Relaxed crystal structures

Ag2CuPS4 (I-4), relaxed in r2SCANh:
{"group": "I-4", "cell": {"a": 5.651, "c": 10.005}, "sites": [["Ag", "2a", 0, 0, 0], ["Ag", "2c", 0, 0.5, 0.25], ["Cu", "2b", 0, 0, 0.5], ["P", "2d", 0, 0.5, 0.75], ["S", "8g", 0.1921, 0.2717, 0.6314]]}

Ag16BiCu8P7S32 (I-4), relaxed in r2SCANh:
{"group": "I-4", "cell": {"a": 11.375, "c": 20.158}, "sites": [["Ag", "2a", 0, 0, 0], ["Ag", "2b", 0, 0, 0.5], ["Ag", "4f", 0, 0.5, 0.0072], ["Ag", "8g", 0.0001, 0.2403, 0.119], ["Ag", "8g", 0.0066, 0.7479, 0.629], ["Ag", "8g", 0.2421, 0.2536, 0.7497], ["Bi", "2c", 0, 0.5, 0.25], ["Cu", "8g", 0.0031, 0.254, 0.8764], ["Cu", "8g", 0.0074, 0.7623, 0.3792], ["P", "2d", 0, 0.5, 0.75], ["P", "4e", 0, 0, 0.2484], ["P", "8g", 0.2469, 0.2506, 0.4986], ["S", "8g", 0.094, 0.1148, 0.3074], ["S", "8g", 0.0942, 0.1145, 0.8111], ["S", "8g", 0.0936, 0.6132, 0.8097], ["S", "8g", 0.1168, 0.6336, 0.3215], ["S", "8g", 0.1315, 0.8395, 0.9439], ["S", "8g", 0.1352, 0.3417, 0.4365], ["S", "8g", 0.1364, 0.3487, 0.9438], ["S", "8g", 0.1426, 0.8554, 0.4429]]}

Ag16Cu8P8SeS31 (P1), relaxed in r2SCANh:
{"group": "P1", "cell": {"a": 11.311, "b": 11.355, "c": 12.823, "alpha": 116.09, "beta": 116.43, "gamma": 90.36}, "sites": [["Ag", "1a", 0, 0, 0], ["Ag", "1a", 0.1586, 0.3903, 0.2673], ["Ag", "1a", 0.0162, 0.0114, 0.5107], ["Ag", "1a", 0.1626, 0.3813, 0.7609], ["Ag", "1a", 0.017, 0.5144, 0.0123], ["Ag", "1a", 0.1626, 0.8834, 0.2649], ["Ag", "1a", 0.0171, 0.5118, 0.5097], ["Ag", "1a", 0.1623, 0.8842, 0.7659], ["Ag", "1a", 0.5145, 0.0121, 0.0104], ["Ag", "1a", 0.6611, 0.3813, 0.2631], ["Ag", "1a", 0.5178, 0.0097, 0.5125], ["Ag", "1a", 0.6596, 0.3817, 0.7615], ["Ag", "1a", 0.5166, 0.5123, 0.0096], ["Ag", "1a", 0.6626, 0.8819, 0.264], ["Ag", "1a", 0.5167, 0.5103, 0.5093], ["Ag", "1a", 0.6643, 0.8816, 0.7654], ["Cu", "1a", 0.2747, 0.2752, 0.0039], ["Cu", "1a", 0.2752, 0.2677, 0.5122], ["Cu", "1a", 0.275, 0.768, 0.0126], ["Cu", "1a", 0.2743, 0.7686, 0.513], ["Cu", "1a", 0.7735, 0.2693, 0.0136], ["Cu", "1a", 0.7758, 0.2681, 0.513], ["Cu", "1a", 0.7738, 0.7671, 0.0112], ["Cu", "1a", 0.776, 0.7685, 0.5135], ["P", "1a", 0.4042, 0.1363, 0.2644], ["P", "1a", 0.4022, 0.1378, 0.7612], ["P", "1a", 0.4028, 0.6394, 0.2629], ["P", "1a", 0.4011, 0.6384, 0.7616], ["P", "1a", 0.9015, 0.1376, 0.2625], ["P", "1a", 0.9005, 0.139, 0.7608], ["P", "1a", 0.9012, 0.6385, 0.2622], ["P", "1a", 0.9013, 0.6365, 0.7608], ["Se", "1a", 0.2339, 0.1848, 0.1288], ["S", "1a", 0.0731, 0.2966, 0.3821], ["S", "1a", 0.4452, 0.4677, 0.1518], ["S", "1a", 0.3474, 0.1049, 0.3841], ["S", "1a", 0.2447, 0.1843, 0.6355], ["S", "1a", 0.07, 0.3003, 0.878], ["S", "1a", 0.442, 0.4661, 0.6498], ["S", "1a", 0.3446, 0.107, 0.8807], ["S", "1a", 0.2453, 0.6869, 0.1382], ["S", "1a", 0.0731, 0.7973, 0.3815], ["S", "1a", 0.445, 0.9641, 0.1521], ["S", "1a", 0.347, 0.608, 0.3832], ["S", "1a", 0.2442, 0.6874, 0.638], ["S", "1a", 0.0727, 0.7959, 0.8808], ["S", "1a", 0.4442, 0.9648, 0.6523], ["S", "1a", 0.3438, 0.6052, 0.8803], ["S", "1a", 0.7444, 0.185, 0.137], ["S", "1a", 0.5746, 0.2967, 0.3821], ["S", "1a", 0.9417, 0.466, 0.15], ["S", "1a", 0.8442, 0.1051, 0.3814], ["S", "1a", 0.7431, 0.1856, 0.6355], ["S", "1a", 0.573, 0.2979, 0.8805], ["S", "1a", 0.9432, 0.4649, 0.6496], ["S", "1a", 0.8418, 0.1076, 0.8795], ["S", "1a", 0.7446, 0.6863, 0.1373], ["S", "1a", 0.5748, 0.798, 0.382], ["S", "1a", 0.9427, 0.9641, 0.1526], ["S", "1a", 0.8441, 0.6052, 0.3808], ["S", "1a", 0.7446, 0.6852, 0.6366], ["S", "1a", 0.5727, 0.7979, 0.8818], ["S", "1a", 0.9435, 0.9664, 0.6518], ["S", "1a", 0.8431, 0.6041, 0.8794]]}

KAg16Cu7P8S32 (I-4), relaxed in r2SCANh:
{"group": "I-4", "cell": {"a": 11.367, "c": 20.286}, "sites": [["K", "2a", 0, 0, 0], ["Ag", "2c", 0, 0.5, 0.25], ["Ag", "2d", 0, 0.5, 0.75], ["Ag", "4e", 0, 0, 0.2512], ["Ag", "8g", 0.0074, 0.2537, 0.3793], ["Ag", "8g", 0.0079, 0.2598, 0.8646], ["Ag", "8g", 0.24, 0.2418, 0.4921], ["Cu", "2b", 0, 0, 0.5], ["Cu", "4f", 0, 0.5, 0.502], ["Cu", "8g", 0.2421, 0.7509, 0.2465], ["P", "8g", 0.0014, 0.7533, 0.6275], ["P", "8g", 0.0167, 0.2576, 0.1283], ["S", "8g", 0.0839, 0.6405, 0.0644], ["S", "8g", 0.0929, 0.1348, 0.5672], ["S", "8g", 0.0946, 0.6356, 0.5693], ["S", "8g", 0.1011, 0.8421, 0.1827], ["S", "8g", 0.1096, 0.3377, 0.6894], ["S", "8g", 0.1189, 0.8481, 0.6844], ["S", "8g", 0.1211, 0.3598, 0.188], ["S", "8g", 0.133, 0.1554, 0.0797]]}

Ag16Cu8P8PoS31 (P1), relaxed in r2SCAN:
{"group": "P1", "cell": {"a": 11.285, "b": 11.407, "c": 12.802, "alpha": 116.41, "beta": 115.72, "gamma": 90.1}, "sites": [["Ag", "1a", 0, 0, 0], ["Ag", "1a", 0.0949, 0.3838, 0.2624], ["Ag", "1a", -0.0131, -0.0003, 0.5006], ["Ag", "1a", 0.0816, 0.3739, 0.7502], ["Ag", "1a", -0.0106, 0.4992, -0.0017], ["Ag", "1a", 0.0938, 0.8798, 0.2542], ["Ag", "1a", -0.0068, 0.5039, 0.5002], ["Ag", "1a", 0.1068, 0.8855, 0.7724], ["Ag", "1a", 0.5177, 0.0065, -0.0305], ["Ag", "1a", 0.5962, 0.3775, 0.2639], ["Ag", "1a", 0.4883, 0.0055, 0.503], ["Ag", "1a", 0.5946, 0.3733, 0.7487], ["Ag", "1a", 0.494, 0.5022, 0.0096], ["Ag", "1a", 0.6097, 0.8614, 0.2645], ["Ag", "1a", 0.4931, 0.5136, 0.5075], ["Ag", "1a", 0.5984, 0.8803, 0.7587], ["Cu", "1a", 0.2394, 0.247, 0.0108], ["Cu", "1a", 0.2381, 0.2475, 0.5109], ["Cu", "1a", 0.2198, 0.7051, -0.0138], ["Cu", "1a", 0.2372, 0.7509, 0.5118], ["Cu", "1a", 0.7374, 0.2474, 0.0039], ["Cu", "1a", 0.7385, 0.2461, 0.5059], ["Cu", "1a", 0.7465, 0.7467, 0.0097], ["Cu", "1a", 0.7422, 0.7488, 0.5072], ["P", "1a", 0.3559, 0.1353, 0.2635], ["P", "1a", 0.3568, 0.1281, 0.7544], ["P", "1a", 0.3577, 0.6244, 0.2595], ["P", "1a", 0.3555, 0.6176, 0.7511], ["P", "1a", 0.8599, 0.1272, 0.2571], ["P", "1a", 0.8599, 0.1227, 0.7556], ["P", "1a", 0.8603, 0.6237, 0.2554], ["P", "1a", 0.8536, 0.6224, 0.7526], ["Po", "1a", 0.3994, -0.0664, 0.1007], ["S", "1a", 0.0372, 0.2782, 0.3805], ["S", "1a", 0.3938, 0.4531, 0.1351], ["S", "1a", 0.2991, 0.0854, 0.3757], ["S", "1a", 0.2017, 0.1861, 0.6421], ["S", "1a", 0.0367, 0.2756, 0.8775], ["S", "1a", 0.3892, 0.4487, 0.6233], ["S", "1a", 0.3081, 0.089, 0.8761], ["S", "1a", 0.2036, 0.6847, 0.1463], ["S", "1a", 0.0357, 0.7778, 0.3766], ["S", "1a", 0.203, 1.1982, 0.1508], ["S", "1a", 0.3002, 0.5858, 0.3764], ["S", "1a", 0.206, 0.6893, 0.6475], ["S", "1a", 0.0346, 0.7693, 0.8778], ["S", "1a", 0.3917, 0.9537, 0.6316], ["S", "1a", 0.2987, 0.5608, 0.8592], ["S", "1a", 0.7135, 0.1997, 0.151], ["S", "1a", 0.5347, 0.2865, 0.3899], ["S", "1a", 0.8937, 0.4521, 0.1298], ["S", "1a", 0.8027, 0.0841, 0.3718], ["S", "1a", 0.7078, 0.1826, 0.6408], ["S", "1a", 0.5353, 0.2791, 0.8735], ["S", "1a", 0.8857, 0.4522, 0.6229], ["S", "1a", 0.8058, 0.0835, 0.8745], ["S", "1a", 0.7083, 0.6836, 0.1406], ["S", "1a", 0.5341, 0.7781, 0.3863], ["S", "1a", 0.8906, 0.955, 0.1267], ["S", "1a", 0.8021, 0.5832, 0.3713], ["S", "1a", 0.7071, 0.6924, 0.6453], ["S", "1a", 0.5362, 0.7662, 0.8743], ["S", "1a", 0.8987, 0.9507, 0.635], ["S", "1a", 0.7984, 0.5777, 0.8682]]}

LiAg16Cu7P8S32 (I-4), relaxed in r2SCAN:
{"group": "I-4", "cell": {"a": 11.289, "c": 20.101}, "sites": [["Li", "2a", 0, 0, 0], ["Ag", "2c", 0, 0.5, 0.25], ["Ag", "2d", 0, 0.5, 0.75], ["Ag", "4e", 0, 0, 0.2506], ["Ag", "8g", 0.0001, 0.2491, 0.3748], ["Ag", "8g", 0.0011, 0.2496, 0.8745], ["Ag", "8g", 0.248, 0.2498, 0.4985], ["Cu", "2b", 0, 0, 0.5], ["Cu", "4f", 0, 0.5, 0.0001], ["Cu", "8g", 0.2491, 0.2498, 0.7503], ["P", "8g", 0.0001, 0.2503, 0.6251], ["P", "8g", 0.0022, 0.2519, 0.126], ["S", "8g", 0.0955, 0.6343, 0.0663], ["S", "8g", 0.096, 0.1351, 0.5655], ["S", "8g", 0.0963, 0.6347, 0.5655], ["S", "8g", 0.1002, 0.1398, 0.0675], ["S", "8g", 0.1133, 0.8457, 0.1848], ["S", "8g", 0.115, 0.3464, 0.6847], ["S", "8g", 0.1151, 0.8458, 0.6846], ["S", "8g", 0.116, 0.3482, 0.1858]]}

Ag16Cu8AsP7S32 (I-4), relaxed in r2SCANh:
{"group": "I-4", "cell": {"a": 11.345, "c": 19.988}, "sites": [["Ag", "2a", 0, 0, 0], ["Ag", "2b", 0, 0, 0.5], ["Ag", "4f", 0, 0.5, 0.0023], ["Ag", "8g", 0.0006, 0.2467, 0.1231], ["Ag", "8g", 0.0018, 0.2505, 0.6261], ["Ag", "8g", 0.2476, 0.7486, 0.7499], ["Cu", "8g", 0.0008, 0.7487, 0.8754], ["Cu", "8g", 0.0023, 0.2466, 0.3762], ["As", "2c", 0, 0.5, 0.25], ["P", "2d", 0, 0.5, 0.75], ["P", "4e", 0, 0, 0.2496], ["P", "8g", 0.2492, 0.75, 0.4997], ["S", "8g", 0.0953, 0.3863, 0.8095], ["S", "8g", 0.0953, 0.8858, 0.3088], ["S", "8g", 0.0952, 0.8856, 0.8098], ["S", "8g", 0.1026, 0.38, 0.3132], ["S", "8g", 0.1348, 0.156, 0.9416], ["S", "8g", 0.1358, 0.6532, 0.9417], ["S", "8g", 0.1359, 0.6556, 0.4395], ["S", "8g", 0.1377, 0.1515, 0.4413]]}

Ag16Cu8SbP7S32 (I-4), relaxed in r2SCANh:
{"group": "I-4", "cell": {"a": 11.361, "c": 20.104}, "sites": [["Ag", "2a", 0, 0, 0], ["Ag", "2b", 0, 0, 0.5], ["Ag", "4f", 0, 0.5, 0.0043], ["Ag", "8g", 0.001, 0.2418, 0.12], ["Ag", "8g", 0.0041, 0.2514, 0.6275], ["Ag", "8g", 0.2441, 0.7461, 0.7504], ["Cu", "8g", 0.0021, 0.7472, 0.8759], ["Cu", "8g", 0.0038, 0.2411, 0.3783], ["Sb", "2c", 0, 0.5, 0.25], ["P", "2d", 0, 0.5, 0.75], ["P", "4e", 0, 0, 0.2491], ["P", "8g", 0.2476, 0.7496, 0.4991], ["S", "8g", 0.0943, 0.3868, 0.8097], ["S", "8g", 0.0946, 0.8855, 0.8103], ["S", "8g", 0.0946, 0.8855, 0.3082], ["S", "8g", 0.1111, 0.3725, 0.3178], ["S", "8g", 0.1328, 0.1588, 0.9429], ["S", "8g", 0.1352, 0.6565, 0.438], ["S", "8g", 0.1364, 0.6525, 0.9427], ["S", "8g", 0.1403, 0.1477, 0.4423]]}

NaAg16Cu7P8S32 (I-4), relaxed in r2SCANh:
{"group": "I-4", "cell": {"a": 11.343, "c": 20.176}, "sites": [["Na", "2a", 0, 0, 0], ["Ag", "2c", 0, 0.5, 0.25], ["Ag", "2d", 0, 0.5, 0.75], ["Ag", "4e", 0, 0, 0.2508], ["Ag", "8g", 0.0029, 0.2504, 0.3767], ["Ag", "8g", 0.0053, 0.2542, 0.8696], ["Ag", "8g", 0.2446, 0.2457, 0.4956], ["Cu", "2b", 0, 0, 0.5], ["Cu", "4f", 0, 0.5, 0.5006], ["Cu", "8g", 0.2469, 0.7507, 0.2485], ["P", "8g", 0.0004, 0.7511, 0.6261], ["P", "8g", 0.0083, 0.255, 0.1273], ["S", "8g", 0.0906, 0.6373, 0.0659], ["S", "8g", 0.0943, 0.1356, 0.5664], ["S", "8g", 0.095, 0.6354, 0.5674], ["S", "8g", 0.1074, 0.8433, 0.1841], ["S", "8g", 0.1124, 0.3426, 0.6864], ["S", "8g", 0.1144, 0.1472, 0.0735], ["S", "8g", 0.1159, 0.8463, 0.6843], ["S", "8g", 0.1178, 0.3534, 0.1868]]}

Ag16Cu8P8TeS31 (P1), relaxed in r2SCANh:
{"group": "P1", "cell": {"a": 11.323, "b": 11.394, "c": 12.864, "alpha": 116.25, "beta": 116.35, "gamma": 90.36}, "sites": [["Ag", "1a", 0, 0, 0], ["Ag", "1a", 0.1757, 0.4119, 0.2845], ["Ag", "1a", 0.0353, 0.0219, 0.5214], ["Ag", "1a", 0.1875, 0.3916, 0.7706], ["Ag", "1a", 0.0379, 0.5287, 0.0251], ["Ag", "1a", 0.1852, 0.8975, 0.2786], ["Ag", "1a", 0.037, 0.5244, 0.52], ["Ag", "1a", 0.1855, 0.8987, 0.783], ["Ag", "1a", 0.5318, 0.0249, 0.0224], ["Ag", "1a", 0.6797, 0.3909, 0.2733], ["Ag", "1a", 0.5403, 0.018, 0.5269], ["Ag", "1a", 0.6787, 0.3909, 0.7701], ["Ag", "1a", 0.536, 0.5238, 0.0186], ["Ag", "1a", 0.6859, 0.8915, 0.2767], ["Ag", "1a", 0.5364, 0.5202, 0.5197], ["Ag", "1a", 0.6862, 0.8892, 0.7771], ["Cu", "1a", 0.2934, 0.2936, 0.0077], ["Cu", "1a", 0.2961, 0.2789, 0.5239], ["Cu", "1a", 0.2955, 0.7809, 0.0252], ["Cu", "1a", 0.2932, 0.7801, 0.5249], ["Cu", "1a", 0.7926, 0.2813, 0.0258], ["Cu", "1a", 0.7992, 0.2803, 0.5262], ["Cu", "1a", 0.7931, 0.7773, 0.0207], ["Cu", "1a", 0.7987, 0.78, 0.5263], ["P", "1a", 0.4302, 0.146, 0.2809], ["P", "1a", 0.4239, 0.1487, 0.7719], ["P", "1a", 0.4249, 0.6526, 0.2756], ["P", "1a", 0.4209, 0.6506, 0.773], ["P", "1a", 0.9218, 0.1485, 0.2748], ["P", "1a", 0.9196, 0.1506, 0.7699], ["P", "1a", 0.9211, 0.65, 0.2732], ["P", "1a", 0.9219, 0.6453, 0.7711], ["Te", "1a", 0.2405, 0.195, 0.1309], ["S", "1a", 0.0933, 0.3073, 0.3959], ["S", "1a", 0.4673, 0.4817, 0.1633], ["S", "1a", 0.3737, 0.1167, 0.4015], ["S", "1a", 0.2658, 0.1925, 0.6448], ["S", "1a", 0.0862, 0.3144, 0.8841], ["S", "1a", 0.4613, 0.4784, 0.6608], ["S", "1a", 0.3661, 0.1218, 0.8926], ["S", "1a", 0.2671, 0.6997, 0.1515], ["S", "1a", 0.0933, 0.8083, 0.3924], ["S", "1a", 0.4697, 0.9737, 0.1668], ["S", "1a", 0.3715, 0.6233, 0.3979], ["S", "1a", 0.2642, 0.7006, 0.651], ["S", "1a", 0.0916, 0.806, 0.8928], ["S", "1a", 0.4657, 0.9748, 0.6654], ["S", "1a", 0.3637, 0.6178, 0.8916], ["S", "1a", 0.7653, 0.1951, 0.1484], ["S", "1a", 0.5986, 0.3081, 0.3963], ["S", "1a", 0.9608, 0.4777, 0.1601], ["S", "1a", 0.8641, 0.1157, 0.3928], ["S", "1a", 0.7625, 0.195, 0.6437], ["S", "1a", 0.5937, 0.3097, 0.8907], ["S", "1a", 0.9659, 0.4758, 0.6609], ["S", "1a", 0.8572, 0.1198, 0.8863], ["S", "1a", 0.7653, 0.6969, 0.1479], ["S", "1a", 0.5978, 0.8097, 0.3946], ["S", "1a", 0.9629, 0.9739, 0.1662], ["S", "1a", 0.8635, 0.6156, 0.3907], ["S", "1a", 0.766, 0.6941, 0.6467], ["S", "1a", 0.5924, 0.8102, 0.894], ["S", "1a", 0.9656, 0.9784, 0.6646], ["S", "1a", 0.8616, 0.6131, 0.8884]]}

Ag16Cu8P7NS32 (I-4), relaxed in r2SCANh:
{"group": "I-4", "cell": {"a": 11.315, "c": 19.689}, "sites": [["Ag", "2a", 0, 0, 0], ["Ag", "2b", 0, 0, 0.5], ["Ag", "4f", 0, 0.5, 0.0006], ["Ag", "8g", 0.0006, 0.258, 0.6303], ["Ag", "8g", 0.0019, 0.2474, 0.1234], ["Ag", "8g", 0.2447, 0.7449, 0.7499], ["Cu", "8g", 0.0003, 0.7375, 0.8706], ["Cu", "8g", 0.0031, 0.7509, 0.3747], ["P", "2c", 0, 0.5, 0.25], ["P", "4e", 0, 0, 0.2497], ["P", "8g", 0.2461, 0.252, 0.5012], ["N", "2d", 0, 0.5, 0.75], ["S", "8g", 0.0869, 0.6038, 0.8037], ["S", "8g", 0.0956, 0.1144, 0.3094], ["S", "8g", 0.0956, 0.1144, 0.81], ["S", "8g", 0.0983, 0.6142, 0.3088], ["S", "8g", 0.1311, 0.8396, 0.9384], ["S", "8g", 0.1338, 0.3467, 0.4397], ["S", "8g", 0.1389, 0.3448, 0.9428], ["S", "8g", 0.1392, 0.8509, 0.4384]]}
